Relaxed structures: Im-3m Li(100) on P63/mmc Ho(10-10)

10 cells of Li(100) on 6 of Ho(10-10), with [013] along [1-210]; the film is strained by +0.9% and −1.8% in the plane and +0.9% along its normal. The learned potential PET-MAD placed the film on the substrate, for up to three pairs of terminations. DFT then relaxed up to 6 Å on each side of the interface, with the rest of the substrate held and the rest of the film rigid, and the same atoms of each slab alone.

The interface (Ho48Li70), relaxed in r2SCAN+rVV10:
118
Lattice="10.7841 0 0 0 11.0875 0 0 0 36" pbc="T T F"
Ho 1.785 4.157 6.519
Ho 5.38 4.157 6.519
Ho 8.975 4.157 6.519
Ho 1.785 9.7 6.519
Ho 5.38 9.7 6.519
Ho 8.975 9.7 6.519
Ho 3.582 1.381 7.643
Ho 7.177 1.381 7.643
Ho 10.772 1.381 7.643
Ho 3.582 6.925 7.643
Ho 7.177 6.925 7.643
Ho 10.772 6.925 7.643
Ho 3.589 4.156 9.618
Ho 7.184 4.156 9.618
Ho 10.778 4.156 9.618
Ho 3.589 9.7 9.618
Ho 7.184 9.7 9.618
Ho 10.778 9.7 9.618
Ho 1.793 1.383 10.711
Ho 5.388 1.383 10.711
Ho 8.982 1.383 10.711
Ho 1.793 6.927 10.711
Ho 5.388 6.927 10.711
Ho 8.982 6.927 10.711
Ho 1.793 4.165 12.8
Ho 5.395 4.166 12.815
Ho 8.968 4.162 12.834
Ho 1.793 9.69 12.802
Ho 5.401 9.696 12.833
Ho 8.975 9.687 12.818
Ho 3.594 1.384 13.845
Ho 10.774 1.383 13.846
Ho 7.185 1.385 13.892
Ho 3.599 6.943 13.892
Ho 10.776 6.914 13.892
Ho 7.184 6.929 13.959
Ho 0.006 4.153 15.829
Ho 3.591 4.17 15.8
Ho 3.582 9.7 15.829
Ho 10.78 9.688 15.81
Ho 7.154 4.173 15.929
Ho 7.216 9.686 15.929
Ho 1.795 1.385 16.847
Ho 5.357 1.371 16.887
Ho 9.009 1.403 16.886
Ho 1.795 6.927 16.913
Ho 9.012 6.831 17.002
Ho 5.366 7.024 17.015
Li 4.767 4.467 18.652
Li 9.559 9.375 18.665
Li 1.936 4.391 18.832
Li 1.617 9.463 18.837
Li 9.87 3.939 18.948
Li 4.469 9.932 18.949
Li 7 2.967 19.163
Li 7.354 10.912 19.164
Li 0.121 0.854 19.458
Li 3.446 1.922 19.464
Li 7.484 5.543 19.989
Li 0.061 6.722 20.05
Li 6.847 8.35 20.014
Li 3.516 7.144 20.052
Li 5.56 1.046 20.97
Li 8.796 1.737 20.971
Li 1.175 2.944 21.056
Li 2.389 10.925 21.058
Li 4.334 4.143 21.17
Li 10.023 9.742 21.177
Li 9.725 4.373 22.193
Li 4.623 9.506 22.201
Li 2.131 5.418 22.301
Li 5.625 6.479 22.302
Li 8.73 7.397 22.291
Li 1.437 8.451 22.302
Li 6.747 3.273 22.394
Li 7.606 10.604 22.398
Li 0.178 0.843 22.679
Li 3.394 1.948 22.674
Li 5.559 0.84 24.199
Li 8.795 1.949 24.199
Li 1.246 3.058 24.199
Li 4.481 4.167 24.199
Li 7.716 5.275 24.199
Li 0.167 6.384 24.199
Li 3.402 7.493 24.199
Li 6.638 8.602 24.199
Li 9.873 9.71 24.199
Li 2.324 10.819 24.199
Li 0.166 0.845 25.897
Li 3.401 1.954 25.897
Li 6.636 3.062 25.897
Li 9.872 4.171 25.897
Li 2.323 5.28 25.897
Li 5.558 6.388 25.897
Li 8.793 7.497 25.897
Li 1.244 8.606 25.897
Li 4.48 9.715 25.897
Li 7.715 10.823 25.897
Li 5.558 0.851 27.592
Li 8.793 1.96 27.592
Li 1.244 3.069 27.592
Li 4.48 4.178 27.592
Li 7.715 5.286 27.592
Li 0.166 6.395 27.592
Li 3.401 7.504 27.592
Li 6.636 8.613 27.592
Li 9.872 9.721 27.592
Li 2.323 10.83 27.592
Li 0.163 0.854 29.454
Li 3.398 1.962 29.454
Li 6.634 3.071 29.454
Li 9.869 4.18 29.454
Li 2.32 5.289 29.454
Li 5.555 6.397 29.454
Li 8.79 7.506 29.454
Li 1.242 8.615 29.454
Li 4.477 9.724 29.454
Li 7.712 10.832 29.454

The strained slab of Im-3m Li(100) alone (Li70), relaxed in r2SCAN+rVV10:
70
Lattice="10.7841 0 0 0 11.0875 0 0 0 24" pbc="T T F"
Li 6.635 3.07 6.748
Li 0.161 0.845 6.806
Li 3.384 1.954 6.768
Li 9.883 4.166 6.759
Li 2.331 5.288 6.76
Li 5.564 6.406 6.765
Li 8.8 7.491 6.759
Li 1.254 8.619 6.766
Li 4.497 9.723 6.769
Li 7.734 10.825 6.776
Li 5.569 0.855 8.618
Li 8.788 1.975 8.631
Li 1.251 3.081 8.633
Li 4.487 4.175 8.616
Li 7.723 5.274 8.616
Li 0.174 6.389 8.618
Li 3.412 7.499 8.618
Li 6.649 8.607 8.627
Li 9.876 9.691 8.63
Li 2.342 10.821 8.626
Li 0.165 0.834 10.3
Li 3.409 1.949 10.312
Li 6.639 3.064 10.321
Li 9.875 4.173 10.319
Li 2.336 5.281 10.319
Li 5.568 6.381 10.314
Li 8.799 7.483 10.318
Li 1.253 8.599 10.314
Li 4.495 9.711 10.313
Li 7.723 10.824 10.309
Li 5.566 0.835 11.997
Li 8.801 1.944 11.997
Li 1.252 3.053 11.997
Li 4.487 4.162 11.997
Li 7.722 5.27 11.997
Li 0.173 6.379 11.997
Li 3.409 7.488 11.997
Li 6.644 8.597 11.997
Li 9.879 9.705 11.997
Li 2.33 10.814 11.997
Li 0.172 0.84 13.695
Li 3.407 1.948 13.695
Li 6.643 3.057 13.695
Li 9.878 4.166 13.695
Li 2.329 5.275 13.695
Li 5.564 6.383 13.695
Li 8.8 7.492 13.695
Li 1.251 8.601 13.695
Li 4.486 9.71 13.695
Li 7.721 10.818 13.695
Li 5.564 0.846 15.389
Li 8.799 1.955 15.389
Li 1.251 3.064 15.389
Li 4.486 4.172 15.389
Li 7.721 5.281 15.389
Li 0.172 6.39 15.389
Li 3.407 7.499 15.389
Li 6.643 8.607 15.389
Li 9.878 9.716 15.389
Li 2.329 10.825 15.389
Li 0.17 0.848 17.252
Li 3.405 1.957 17.252
Li 6.64 3.066 17.252
Li 9.875 4.175 17.252
Li 2.326 5.284 17.252
Li 5.561 6.392 17.252
Li 8.797 7.501 17.252
Li 1.248 8.61 17.252
Li 4.483 9.719 17.252
Li 7.718 10.827 17.252
